Relaxed structures from a DFT study of interstitial H in amorphous In-Sn oxide (In:Sn = 9:1)

They can include metastable forms and reference structures, such as a clean host or a free molecule. Learned potentials proposed many of the starting structures, and made any amorphous part.

A periodic cell (HIn54O93Sn6, charge -1), relaxed in HSE06:
154
Lattice="12.6583 0 0 0 12.6583 0 0 0 12.6583" pbc="T T T"
O 2.619 0.124 0
O 9.724 3.502 0.091
O 10.003 9.335 0.114
O 6.468 8.931 0.206
In 8.014 10.411 0.204
O 3.146 3.216 0.341
O 3.713 10.119 0.254
O 11.204 6.45 0.353
Sn 5.13 3.087 0.586
O 8.908 12.151 0.933
O 7.258 2.989 1.001
O 3.82 6.316 0.959
In 11.077 0.361 1.052
In 7.396 0.86 1.121
O 5.32 1.14 1.066
In 9.36 7.527 1.08
In 4.281 11.983 1.117
In 1.869 1.689 1.237
In 2.22 4.957 1.271
In 11.872 9.503 1.354
In 2.607 8.165 1.548
O 1.312 9.914 1.606
O 0.999 6.675 1.825
O 6.606 6.776 1.992
In 9.353 3.693 2.095
O 11.649 4.076 2.057
O 11.624 11.342 2.144
O 8.29 9.076 2.161
O 5.878 11.124 2.157
In 6.053 8.985 2.303
O 0.236 0.994 2.392
O 5.055 3.978 2.45
O 9.559 5.858 2.377
Sn 11.795 6.086 2.403
O 10.077 1.684 2.461
O 1.705 3.346 2.539
O 2.881 0.066 2.568
O 11.118 8.05 2.592
In 0.935 11.694 2.797
In 4.733 6.104 2.883
O 4.159 8.266 2.932
O 7.12 1.019 3.232
In 12.123 2.513 3.668
O 8.035 4.05 3.72
O 2.857 5.663 3.741
In 7.948 6.206 3.662
In 6.25 2.845 3.773
In 6.419 11.826 4.033
In 9.4 0.616 4.135
In 8.793 9.567 4.119
In 2.706 3.634 4.33
O 6.593 9.519 4.343
O 12.094 6.08 4.39
O 4.326 2.037 4.45
O 6.07 6.335 4.476
O 8.398 11.558 4.478
In 3.284 0.222 4.636
O 1.618 11.686 4.7
O 10.776 3.765 4.796
O 0.833 8.537 4.773
O 11.372 0.795 4.86
O 9.005 7.556 4.876
In 11.445 7.971 4.888
O 10.626 9.863 4.983
O 0.85 3.101 5.147
In 2.266 7.042 5.204
O 4.803 11.589 5.302
O 8.317 1.73 5.478
In 8.976 3.673 5.694
O 6.101 3.732 5.782
In 5.295 9.17 5.845
In 1.366 10.111 5.945
H 3.189 3.688 6.061
O 3.247 8.785 6.091
In 12.314 4.497 6.191
Sn 5.91 5.685 6.328
O 3.945 5.948 6.255
In 4.762 2.397 6.613
O 8.057 5.425 6.55
O 3.113 0.961 6.717
O 12.36 11.246 6.743
Sn 11.635 0.61 6.819
O 1.152 6.191 6.757
O 6.372 7.627 6.919
In 8.763 7.474 7.004
O 10.928 8.039 7.054
In 10.519 10.277 7.069
O 6.024 0.846 7.202
O 11.742 2.548 7.242
O 9.873 12.435 7.238
In 8.12 1.026 7.412
O 8.573 9.593 7.398
In 4.468 12.082 7.527
O 2.528 11.045 7.619
O 5.06 10.06 7.732
O 8.93 2.998 7.76
O 11.221 5.311 7.823
In 1.801 2.081 7.937
In 2.905 5.269 7.873
O 1.097 8.967 8.069
O 1.251 4.02 8.178
In 12.454 7.094 8.212
Sn 3.182 9.205 8.207
O 0.383 0.535 8.325
O 3.864 3.161 8.317
O 5.818 5.309 8.412
In 7.81 4.572 8.587
O 3.741 7.333 8.626
In 0.646 11.064 8.703
In 10.769 3.422 8.89
O 8.145 6.831 8.958
In 5.974 7.397 9.036
In 7.701 10.459 8.996
O 11.31 10.502 9.161
O 7.745 12.536 9.181
O 4.478 12.5 9.598
O 10.656 1.437 9.82
O 6.891 3.062 9.781
O 0.946 6.555 9.929
O 6.472 9.205 9.886
In 4.952 3.823 10.018
O 3.236 5.06 10.113
O 1.648 2.063 10.164
O 9.207 4.537 10.165
O 3.246 9.487 10.241
In 1.277 4.267 10.313
O 11.01 7.84 10.367
In 6.209 0.609 10.54
O 11.944 3.858 10.501
In 12.505 0.871 10.627
In 9.456 6.546 10.557
In 3.065 7.114 10.649
O 1.278 11.799 10.563
In 9.381 0.111 10.688
O 8.921 10.624 10.746
In 3.105 0.774 10.801
O 5.109 7.299 11.018
Sn 10.836 9.893 10.976
O 4.804 2.064 11.239
In 5.153 9.732 11.388
O 7.921 1.251 11.635
In 7.988 3.416 11.62
O 11.125 12.019 11.688
In 0.079 7.079 11.783
In 1.882 10.238 11.887
O 6.228 11.556 11.865
O 5.895 4.538 11.964
O 12.54 9.427 11.95
O 8.253 6.653 12.199
O 1.985 7.964 12.179
O 0.881 4.95 12.301
O 12.449 1.725 12.583
In 11.741 3.769 12.554
In 6.173 6.599 12.614

A periodic cell (HIn54O93Sn6, charge -1), relaxed in r2SCAN:
154
Lattice="12.6583 0 0 0 12.6583 0 0 0 12.6583" pbc="T T T"
O 9.695 3.53 0.115
O 6.353 8.941 0.077
O 10.041 9.31 0.085
O 3.753 10.241 0.115
In 8.029 10.395 0.146
O 11.199 6.41 0.323
O 3.218 3.309 0.425
O 9.014 12.232 0.684
Sn 5.182 3.18 0.769
O 3.893 6.375 0.932
O 5.376 1.208 0.967
In 11.105 0.426 1.096
In 9.341 7.531 1.066
In 4.281 12.084 1.08
In 7.472 0.902 1.181
In 1.86 1.783 1.188
O 7.28 3.079 1.231
In 2.241 5.032 1.319
In 11.888 9.541 1.339
In 2.647 8.233 1.512
O 1.351 9.978 1.538
O 0.989 6.785 1.769
O 6.659 6.838 1.986
In 9.361 3.679 2.13
O 11.661 4.086 2.1
O 8.268 9.188 2.056
O 5.848 11.193 2.145
In 6.042 9.073 2.189
O 11.645 11.378 2.167
O 0.251 1.071 2.407
O 9.905 1.621 2.43
O 9.586 5.873 2.392
Sn 11.793 6.12 2.361
O 11.057 8.08 2.548
O 2.934 0.188 2.571
O 1.696 3.4 2.623
O 5.007 4.037 2.639
In 0.988 11.76 2.747
In 4.756 6.222 2.867
O 4.178 8.367 2.927
O 7.009 1.024 3.267
O 2.809 5.789 3.627
In 12.41 2.673 3.741
In 7.95 6.194 3.674
O 8.159 4.069 3.833
In 6.363 2.887 3.87
In 8.732 9.606 4.066
In 6.374 11.834 4.06
In 9.543 0.582 4.209
In 2.937 3.799 4.346
O 12.313 6.223 4.322
O 6.566 9.499 4.282
O 8.38 11.598 4.411
O 6.046 6.197 4.472
O 4.333 2.197 4.583
O 0.647 8.744 4.567
In 3.302 0.299 4.651
O 1.617 11.771 4.668
O 9.011 7.591 4.82
In 11.311 8.021 4.824
O 11.521 0.909 4.855
O 11.015 3.876 4.883
In 1.738 7.014 4.93
O 10.558 9.951 4.936
O 1.177 3.174 5.314
O 4.756 11.544 5.31
O 8.44 1.737 5.498
In 5.136 9.089 5.673
In 9.171 3.678 5.764
In 1.334 10.157 5.849
O 6.344 3.553 5.935
O 3.082 8.585 5.939
O 3.913 4.993 6.032
Sn 5.887 5.513 6.309
In 12.459 4.386 6.451
O 8.104 5.435 6.52
O 3.2 0.917 6.679
In 4.876 2.31 6.717
O 12.355 11.261 6.707
Sn 11.673 0.617 6.825
O 1.153 6.175 6.761
O 6.232 7.52 6.789
In 8.733 7.471 6.973
O 10.881 8.042 6.989
In 10.491 10.286 7.035
O 9.883 12.43 7.153
O 11.607 2.545 7.3
O 6.05 0.701 7.352
O 8.521 9.601 7.356
In 8.161 1.033 7.454
O 2.486 10.953 7.545
O 4.93 9.86 7.619
In 4.432 11.951 7.648
O 8.926 3.008 7.81
In 2.87 5.22 7.834
O 11.185 5.324 7.897
O 0.988 8.913 8.001
In 1.94 1.961 8.119
Sn 3.064 9.031 8.062
O 1.221 3.918 8.175
O 3.834 3.16 8.265
In 12.355 7.12 8.281
O 0.336 0.525 8.386
O 5.774 5.28 8.358
O 3.693 7.159 8.432
In 7.765 4.576 8.577
In 0.64 11.036 8.67
H 2.971 0.53 8.893
O 8.118 6.851 8.926
In 5.963 7.441 8.918
In 10.707 3.412 9.015
In 7.763 10.521 9.003
O 11.3 10.476 9.104
O 7.869 12.599 9.279
O 6.837 3.075 9.78
O 6.48 9.24 9.827
O 4.743 11.918 9.85
O 0.991 6.562 9.921
O 10.617 1.496 10.008
In 4.9 3.803 10.051
O 3.195 5.003 10.108
O 3.207 9.318 10.108
O 9.129 4.552 10.186
O 1.529 2.112 10.347
In 1.236 4.253 10.34
O 11.048 7.819 10.261
O 11.843 4.188 10.536
In 9.472 6.552 10.518
O 1.288 11.717 10.549
In 6.247 0.653 10.557
In 3.106 7.09 10.58
In 3.078 0.61 10.695
In 12.497 0.821 10.673
O 8.956 10.601 10.749
O 5.162 7.056 10.818
Sn 10.871 9.886 10.943
In 9.359 0.144 10.955
O 4.683 1.95 11.048
In 5.146 10.069 11.171
O 7.863 1.411 11.719
In 7.931 3.529 11.677
O 11.228 11.953 11.675
In 0.125 7.045 11.791
In 1.889 10.155 11.823
O 12.555 9.336 11.928
O 5.918 4.503 12.038
O 6.433 11.635 11.98
O 8.255 6.657 12.172
O 2.058 7.948 12.165
O 0.912 4.946 12.357
O 2.587 0.199 12.646
O 12.4 1.78 12.612
In 11.705 3.833 12.566
In 6.155 6.71 12.556

A periodic cell (HIn54O93Sn6, charge -1), relaxed in HSE06:
154
Lattice="12.6583 0 0 0 12.6583 0 0 0 12.6583" pbc="T T T"
O 2.595 0.249 0.015
O 3.749 10.312 0.048
O 9.681 3.63 0.12
O 6.346 8.951 0.071
O 10.054 9.341 0.098
In 8.039 10.396 0.149
O 11.229 6.451 0.346
O 3.272 3.298 0.45
O 9 12.237 0.709
Sn 5.231 3.203 0.8
O 5.4 1.216 0.881
O 3.857 6.35 0.96
In 11.074 0.423 1.097
In 9.379 7.55 1.058
In 4.296 12.1 1.062
In 7.476 0.912 1.181
O 7.311 3.063 1.215
In 1.983 1.789 1.293
In 2.24 5.013 1.286
In 11.903 9.558 1.331
In 2.611 8.189 1.525
O 1.364 9.962 1.549
O 1.008 6.745 1.8
O 6.63 6.839 1.978
In 9.366 3.691 2.132
O 11.661 4.101 2.106
O 8.258 9.173 2.05
O 5.831 11.189 2.13
O 11.697 11.404 2.133
In 6.032 9.077 2.175
O 0.308 1.105 2.406
O 9.584 5.897 2.387
Sn 11.798 6.131 2.36
O 9.922 1.634 2.454
O 11.083 8.101 2.541
O 2.984 0.205 2.587
O 1.738 3.44 2.633
O 5.055 4.044 2.645
In 1.024 11.778 2.719
In 4.743 6.229 2.873
O 4.174 8.368 2.877
O 6.92 1.05 3.246
In 7.938 6.2 3.648
In 12.399 2.679 3.74
O 2.833 5.823 3.705
O 8.162 4.078 3.827
In 6.358 2.902 3.902
In 6.369 11.843 4.028
In 8.706 9.607 4.056
In 9.574 0.582 4.228
O 12.284 6.248 4.313
O 6.545 9.512 4.279
O 8.384 11.616 4.282
In 2.917 3.836 4.388
O 6.05 6.172 4.466
O 4.293 2.231 4.612
O 0.628 8.743 4.632
O 1.657 11.75 4.632
In 3.316 0.309 4.676
O 8.977 7.596 4.812
In 11.292 8.031 4.819
O 11.534 0.905 4.875
O 11.01 3.857 4.908
In 1.714 7.025 4.959
O 10.512 9.937 4.954
O 1.15 3.194 5.292
O 4.781 11.582 5.304
O 8.447 1.726 5.493
In 5.138 9.102 5.687
In 9.159 3.673 5.759
O 6.343 3.552 5.942
O 3.087 8.6 5.943
In 1.338 10.181 5.853
O 3.931 4.968 6.07
Sn 5.893 5.514 6.306
In 12.455 4.354 6.475
O 8.105 5.433 6.528
O 3.208 0.909 6.704
In 4.872 2.317 6.729
O 12.35 11.261 6.709
Sn 11.664 0.612 6.843
O 1.158 6.151 6.768
O 6.209 7.519 6.785
In 8.726 7.475 6.961
O 10.873 8.023 6.984
In 10.498 10.272 7.045
O 9.877 12.426 7.136
O 11.598 2.531 7.316
O 6.048 0.717 7.356
O 8.535 9.595 7.375
In 8.155 1.029 7.451
O 4.905 9.88 7.607
O 2.474 10.947 7.553
In 4.432 11.96 7.665
O 8.911 3.004 7.804
In 2.878 5.205 7.845
O 11.22 5.31 7.914
O 0.992 8.904 8.011
Sn 3.057 9.027 8.056
In 1.956 1.94 8.159
O 1.244 3.89 8.175
O 3.843 3.151 8.28
O 5.784 5.282 8.344
In 12.372 7.108 8.258
O 0.338 0.517 8.378
O 3.682 7.155 8.434
In 7.768 4.582 8.572
In 0.639 11.037 8.675
H 2.94 0.491 8.918
O 8.109 6.863 8.909
In 5.95 7.421 8.917
In 10.694 3.401 9.017
In 7.766 10.495 9.017
O 11.312 10.449 9.101
O 7.854 12.572 9.266
O 6.844 3.129 9.804
O 6.443 9.234 9.795
O 0.976 6.547 9.921
O 4.736 11.914 9.852
O 10.606 1.461 9.959
In 4.898 3.796 10.062
O 3.187 4.993 10.111
O 3.199 9.291 10.097
O 9.136 4.574 10.17
In 1.223 4.241 10.333
O 11.031 7.822 10.289
O 1.507 2.097 10.367
O 11.848 4.115 10.541
In 9.446 6.573 10.497
In 6.246 0.625 10.574
In 3.107 7.079 10.573
O 1.277 11.705 10.562
In 3.064 0.61 10.718
In 12.472 0.816 10.68
O 8.957 10.577 10.745
O 5.162 7.025 10.82
In 9.354 0.128 10.915
Sn 10.877 9.889 10.945
O 4.683 1.923 10.974
In 5.152 10.08 11.156
O 11.195 11.928 11.639
O 7.886 1.4 11.695
In 7.944 3.518 11.663
In 0.114 7.045 11.77
In 1.896 10.118 11.79
O 12.56 9.332 11.93
O 6.464 11.614 11.955
O 5.939 4.503 12.062
O 8.272 6.723 12.164
O 2.057 7.927 12.163
O 0.896 4.922 12.35
In 6.185 6.728 12.546
O 12.259 1.743 12.596
In 11.702 3.801 12.572

A periodic cell (HIn54O93Sn6, charge -1), relaxed in r2SCAN:
154
Lattice="12.6583 0 0 0 12.6583 0 0 0 12.6583" pbc="T T T"
O 2.541 0.222 0.101
O 9.66 3.546 0.097
O 6.343 8.925 0.052
O 10.088 9.29 0.06
O 3.752 10.332 0.079
In 8.051 10.348 0.082
O 11.18 6.342 0.272
O 3.241 3.284 0.422
O 9.005 12.198 0.617
Sn 5.185 3.144 0.818
O 5.36 1.151 0.886
O 3.917 6.344 0.925
In 9.352 7.535 1.046
In 11.12 0.409 1.095
In 7.474 0.88 1.19
In 1.771 1.81 1.192
In 4.161 12.1 1.244
O 7.243 3.059 1.262
In 2.257 5.024 1.282
In 11.916 9.565 1.317
In 2.623 8.236 1.53
O 0.936 6.782 1.623
O 1.356 9.969 1.593
O 6.652 6.818 1.977
O 8.259 9.188 2.031
In 9.286 3.68 2.103
O 11.61 4.072 2.077
O 5.819 11.196 2.123
In 6.041 9.082 2.154
O 11.639 11.379 2.188
O 9.754 1.578 2.335
Sn 11.766 6.115 2.338
O 0.219 1.064 2.443
O 9.57 5.874 2.378
O 11.069 8.079 2.506
O 1.687 3.412 2.589
O 4.943 3.967 2.741
O 2.869 0.154 2.822
In 4.754 6.227 2.864
O 4.187 8.372 2.9
In 0.943 11.742 2.951
O 6.865 0.999 3.25
O 2.77 5.838 3.548
In 12.332 2.76 3.68
In 7.942 6.212 3.675
O 8.105 4.086 3.82
In 6.354 2.839 3.958
In 8.702 9.628 4.054
In 6.253 11.821 4.081
In 9.475 0.573 4.182
In 3.005 3.854 4.279
O 12.326 6.253 4.275
O 6.526 9.513 4.266
O 8.287 11.609 4.38
O 6.028 6.264 4.484
O 11.418 1.004 4.729
O 0.657 8.738 4.71
O 4.195 2.174 4.814
O 9.004 7.615 4.805
In 11.327 8.053 4.809
O 10.971 3.959 4.883
O 10.546 9.979 4.877
In 3.077 0.367 4.958
In 1.744 6.998 4.977
O 1.112 3.493 5.17
O 4.618 11.58 5.316
O 8.362 1.764 5.441
In 1.466 10.464 5.441
H 1.16 2.178 5.601
In 5.148 8.898 5.622
In 9.144 3.678 5.741
O 1.219 1.182 5.942
O 3.115 8.481 5.883
O 6.31 3.551 5.966
O 3.888 5.117 5.971
Sn 5.878 5.511 6.311
In 12.388 4.479 6.473
O 8.107 5.431 6.503
O 12.452 11.275 6.565
Sn 11.867 0.651 6.665
O 1.112 6.205 6.812
O 6.302 7.493 6.791
In 4.997 2.215 6.872
In 8.768 7.479 6.968
O 10.9 8.056 6.966
In 10.551 10.33 6.972
O 10.019 12.472 7.011
O 3.437 0.768 7.154
O 6.215 0.566 7.275
O 11.654 2.554 7.262
O 8.573 9.628 7.319
In 8.292 0.977 7.417
O 2.475 10.867 7.358
O 4.926 9.711 7.568
In 4.606 11.767 7.606
O 8.933 2.992 7.783
In 2.864 5.198 7.799
In 1.888 1.916 8.037
O 11.149 5.347 7.969
Sn 3.002 8.967 7.967
O 1.227 3.895 8.145
O 3.833 3.204 8.234
O 0.995 8.862 8.278
O 0.299 0.466 8.448
O 5.791 5.282 8.354
O 3.686 7.119 8.398
In 12.334 7.148 8.355
In 7.789 4.586 8.559
In 0.681 10.998 8.569
O 8.133 6.859 8.916
In 5.967 7.458 8.902
In 10.702 3.351 8.984
In 7.848 10.498 9.002
O 11.331 10.503 9.052
O 7.931 12.583 9.272
O 6.834 3.071 9.741
O 6.478 9.274 9.775
O 4.603 12.009 9.78
O 10.582 1.464 10.026
In 4.9 3.801 10.046
O 0.976 6.485 9.989
O 3.207 4.988 10.123
O 3.28 9.301 10.055
O 1.667 1.984 10.226
O 9.152 4.541 10.175
O 11.045 7.825 10.22
In 1.277 4.204 10.315
In 6.262 0.636 10.503
O 11.923 3.942 10.503
In 9.477 6.552 10.511
In 3.114 7.082 10.527
O 1.426 11.717 10.471
In 12.497 0.793 10.613
O 9.023 10.554 10.728
In 3.1 0.538 10.79
O 5.178 7.038 10.795
Sn 10.934 9.865 10.897
In 9.356 0.113 10.994
O 4.673 1.907 10.954
In 5.146 10.043 11.16
In 7.915 3.509 11.639
O 7.835 1.405 11.723
In 1.935 10.104 11.73
O 11.283 11.924 11.664
O 6.518 11.563 11.788
In 0.2 7.005 11.882
O 12.607 9.311 11.904
O 5.917 4.457 12.05
O 8.248 6.672 12.157
O 2.139 7.949 12.156
O 0.913 4.848 12.348
In 11.673 3.812 12.536
In 6.144 6.681 12.546
O 12.428 1.759 12.59

A periodic cell (HIn54O93Sn6, charge -1), relaxed in HSE06:
154
Lattice="12.6583 0 0 0 12.6583 0 0 0 12.6583" pbc="T T T"
O 6.337 8.938 0.047
O 3.741 10.409 -0.001
O 2.547 0.271 0.102
O 9.666 3.588 0.092
O 10.108 9.318 0.071
In 8.061 10.352 0.083
O 11.203 6.372 0.286
O 3.266 3.263 0.444
O 8.996 12.211 0.618
Sn 5.206 3.158 0.833
O 5.38 1.164 0.861
O 3.882 6.319 0.949
In 9.387 7.558 1.04
In 11.119 0.417 1.105
In 7.482 0.901 1.182
In 1.798 1.807 1.246
In 4.157 12.126 1.218
O 7.269 3.055 1.252
In 2.259 4.998 1.259
In 11.944 9.571 1.31
In 2.596 8.194 1.535
O 0.947 6.749 1.62
O 1.365 9.928 1.644
O 6.626 6.82 1.969
O 8.248 9.185 2.023
In 9.293 3.695 2.092
O 11.603 4.086 2.089
In 6.028 9.09 2.14
O 5.775 11.195 2.118
O 11.688 11.395 2.146
O 9.769 1.592 2.342
Sn 11.77 6.128 2.331
O 9.565 5.896 2.364
O 0.228 1.09 2.475
O 11.089 8.096 2.498
O 1.703 3.438 2.592
O 4.978 3.976 2.731
O 2.869 0.171 2.807
O 4.186 8.366 2.85
In 4.741 6.232 2.868
In 0.964 11.747 2.942
O 6.846 1.024 3.239
O 2.779 5.86 3.603
In 7.932 6.218 3.647
In 12.308 2.769 3.7
O 8.122 4.096 3.811
In 6.362 2.862 3.948
In 8.681 9.627 4.044
In 6.246 11.835 4.048
In 9.462 0.591 4.182
In 2.972 3.882 4.306
O 12.312 6.285 4.255
O 6.503 9.528 4.262
O 8.282 11.618 4.295
O 6.032 6.254 4.481
O 11.387 1.016 4.759
O 4.155 2.21 4.818
O 8.967 7.618 4.797
In 11.317 8.056 4.816
O 0.643 8.738 4.819
In 3.075 0.398 4.945
O 10.975 3.959 4.93
O 10.506 9.958 4.897
In 1.738 7.01 5.01
O 1.087 3.482 5.166
O 4.637 11.678 5.308
In 1.402 10.513 5.44
O 8.37 1.765 5.455
H 1.139 2.14 5.606
In 5.173 8.871 5.636
In 9.136 3.679 5.744
O 1.204 1.167 5.946
O 6.305 3.549 5.944
O 3.163 8.422 5.892
O 3.91 5.093 5.994
Sn 5.89 5.503 6.305
In 12.401 4.451 6.51
O 8.111 5.423 6.513
O 12.413 11.283 6.577
Sn 11.839 0.65 6.685
O 1.119 6.179 6.82
O 6.305 7.484 6.8
In 4.979 2.231 6.857
In 8.755 7.483 6.958
O 10.883 8.034 6.967
In 10.534 10.323 6.985
O 10 12.471 7.034
O 3.422 0.78 7.154
O 6.201 0.614 7.322
O 11.664 2.541 7.298
O 8.575 9.621 7.347
O 2.444 10.846 7.323
In 8.281 0.984 7.43
O 4.902 9.748 7.53
In 4.599 11.793 7.593
O 8.931 2.994 7.789
In 2.885 5.185 7.805
Sn 3.005 8.959 7.94
In 1.874 1.896 8.043
O 11.194 5.331 8.005
O 1.259 3.877 8.146
O 3.853 3.207 8.241
O 5.808 5.282 8.336
O 1.009 8.847 8.292
O 0.29 0.448 8.449
O 3.687 7.115 8.404
In 12.343 7.144 8.353
In 7.8 4.596 8.565
In 0.675 10.987 8.565
O 8.133 6.862 8.908
In 5.967 7.427 8.911
In 10.695 3.344 8.999
In 7.848 10.478 9.026
O 11.341 10.469 9.052
O 7.922 12.558 9.271
O 6.442 9.266 9.738
O 6.847 3.129 9.768
O 4.594 11.998 9.77
O 10.568 1.446 10.02
O 0.969 6.469 10.001
O 3.288 9.275 10.029
In 4.899 3.784 10.052
O 3.209 4.975 10.13
O 1.664 1.958 10.217
O 9.167 4.563 10.175
O 11.039 7.83 10.235
In 1.278 4.196 10.307
In 6.26 0.606 10.505
O 11.952 3.837 10.515
In 9.467 6.573 10.5
In 3.123 7.069 10.517
O 1.432 11.7 10.459
In 12.483 0.8 10.611
O 9.031 10.534 10.732
In 3.095 0.526 10.791
O 5.184 7.01 10.803
O 4.68 1.879 10.903
Sn 10.947 9.868 10.903
In 9.351 0.1 10.984
In 5.153 10.052 11.141
In 7.927 3.5 11.632
O 11.271 11.916 11.636
O 7.839 1.4 11.703
In 1.956 10.063 11.659
O 6.544 11.543 11.76
In 0.211 6.996 11.884
O 12.624 9.311 11.904
O 5.932 4.455 12.074
O 2.152 7.937 12.146
O 8.267 6.732 12.152
O 0.904 4.825 12.341
In 11.685 3.779 12.544
In 6.174 6.694 12.542
O 12.399 1.729 12.605

A periodic cell (In54O93Sn6), relaxed in r2SCAN:
153
Lattice="12.6583 0 0 0 12.6583 0 0 0 12.6583" pbc="T T T"
O 9.599 3.56 0.107
O 6.332 8.933 0.087
O 10.091 9.254 0.067
In 8.139 10.334 0.137
O 3.742 10.427 0.099
O 11.168 6.318 0.248
O 2.41 0.253 0.308
O 3.156 3.378 0.258
O 9.034 12.292 0.607
Sn 5.082 3.09 0.693
In 7.141 0.649 0.941
O 3.931 6.382 0.913
In 1.568 2.046 0.96
In 11.046 0.466 1.056
O 7.126 2.877 1.103
In 9.311 7.507 1.084
O 5.054 1.142 1.195
In 2.261 5.074 1.276
In 11.882 9.515 1.292
O 1.329 9.964 1.506
In 3.977 12.03 1.474
O 0.916 6.798 1.644
In 2.611 8.209 1.58
O 6.698 6.825 1.986
In 9.273 3.629 2.109
O 11.647 4.062 2.061
O 8.271 9.222 2.072
O 11.59 11.372 2.11
In 6.04 9.096 2.183
O 5.742 11.212 2.21
Sn 11.758 6.073 2.338
O 0.263 1.101 2.36
O 9.971 1.677 2.425
O 9.571 5.837 2.396
O 1.728 3.422 2.531
O 11.052 8.043 2.489
O 4.916 3.956 2.642
In 0.882 11.79 2.608
In 4.792 6.194 2.84
O 4.191 8.359 2.917
O 7.054 0.956 3.168
O 2.761 12.072 3.322
O 2.8 5.823 3.503
In 12.332 2.705 3.744
In 7.948 6.177 3.706
In 6.268 2.763 3.823
O 8.025 4.03 3.755
In 9.391 0.603 4.114
In 8.691 9.628 4.122
In 6.299 11.856 4.115
In 2.952 3.819 4.273
O 12.306 6.257 4.286
O 6.515 9.537 4.292
O 0.75 8.744 4.438
O 6.024 6.326 4.492
O 8.305 11.596 4.55
O 11.38 0.951 4.689
In 11.34 8.063 4.742
O 4.191 2.157 4.788
O 9.026 7.603 4.81
O 10.888 3.923 4.873
In 1.728 6.895 4.919
O 10.584 9.977 4.859
O 1.057 3.663 5.093
In 3.05 0.387 5.186
O 8.297 1.688 5.498
O 4.782 11.82 5.499
In 9.051 3.632 5.702
In 5.177 8.866 5.651
O 1.231 1.044 5.943
O 6.287 3.568 5.862
O 3.117 8.507 5.944
In 1.385 9.919 5.933
O 3.865 5.154 5.968
Sn 5.861 5.52 6.301
In 12.349 4.472 6.436
O 8.097 5.424 6.474
O 12.534 11.211 6.546
Sn 11.962 0.641 6.581
O 1.105 6.247 6.797
O 6.286 7.491 6.824
In 4.995 2.325 6.9
O 10.992 8.075 6.918
In 8.876 7.42 6.973
In 10.592 10.338 6.967
O 10.138 12.453 7.052
O 3.482 0.867 7.295
O 11.728 2.532 7.274
O 8.638 9.566 7.315
In 8.404 0.941 7.45
O 2.583 10.944 7.441
O 5.014 9.783 7.578
In 4.662 11.851 7.709
O 6.206 0.813 7.751
O 8.95 2.989 7.775
In 2.84 5.251 7.809
In 1.793 1.963 7.945
O 11.109 5.373 7.915
O 1.074 8.938 7.976
Sn 3.154 9.025 8.091
O 1.203 3.948 8.173
O 3.829 3.307 8.265
O 5.823 5.287 8.347
In 12.354 7.144 8.325
O 3.729 7.149 8.442
O 0.282 0.461 8.469
In 7.8 4.58 8.545
In 0.747 11.072 8.64
O 8.175 6.874 8.913
In 6.028 7.456 8.94
In 10.719 3.361 8.96
In 7.886 10.397 8.999
O 11.426 10.44 9.045
O 8.044 12.472 9.231
O 6.771 3.076 9.699
O 6.425 9.324 9.838
O 1 6.606 9.947
O 4.672 12.082 9.915
O 10.561 1.51 10.049
In 6.294 0.906 10.089
In 4.87 3.901 10.079
O 3.278 9.335 10.115
O 9.103 4.516 10.188
O 3.159 5.041 10.15
O 11.042 7.812 10.201
O 1.675 1.986 10.257
In 1.271 4.191 10.33
O 11.881 4.109 10.469
In 9.498 6.514 10.534
O 1.488 11.757 10.546
In 12.476 0.808 10.588
In 3.152 7.105 10.587
O 9.027 10.501 10.742
O 5.213 6.965 10.781
Sn 10.936 9.847 10.879
In 9.337 0.103 10.985
In 3.133 0.601 10.966
O 4.733 1.986 11.138
In 5.233 10.22 11.285
O 7.754 1.372 11.562
O 11.283 11.924 11.621
In 7.859 3.473 11.659
In 0.187 7.014 11.845
In 1.928 10.101 11.78
O 12.599 9.293 11.883
O 5.895 4.496 12.029
O 6.618 11.654 12.074
O 8.248 6.705 12.153
O 2.139 7.959 12.193
O 0.891 4.881 12.339
O 12.337 1.85 12.524
In 11.581 3.94 12.498
In 6.15 6.699 12.558
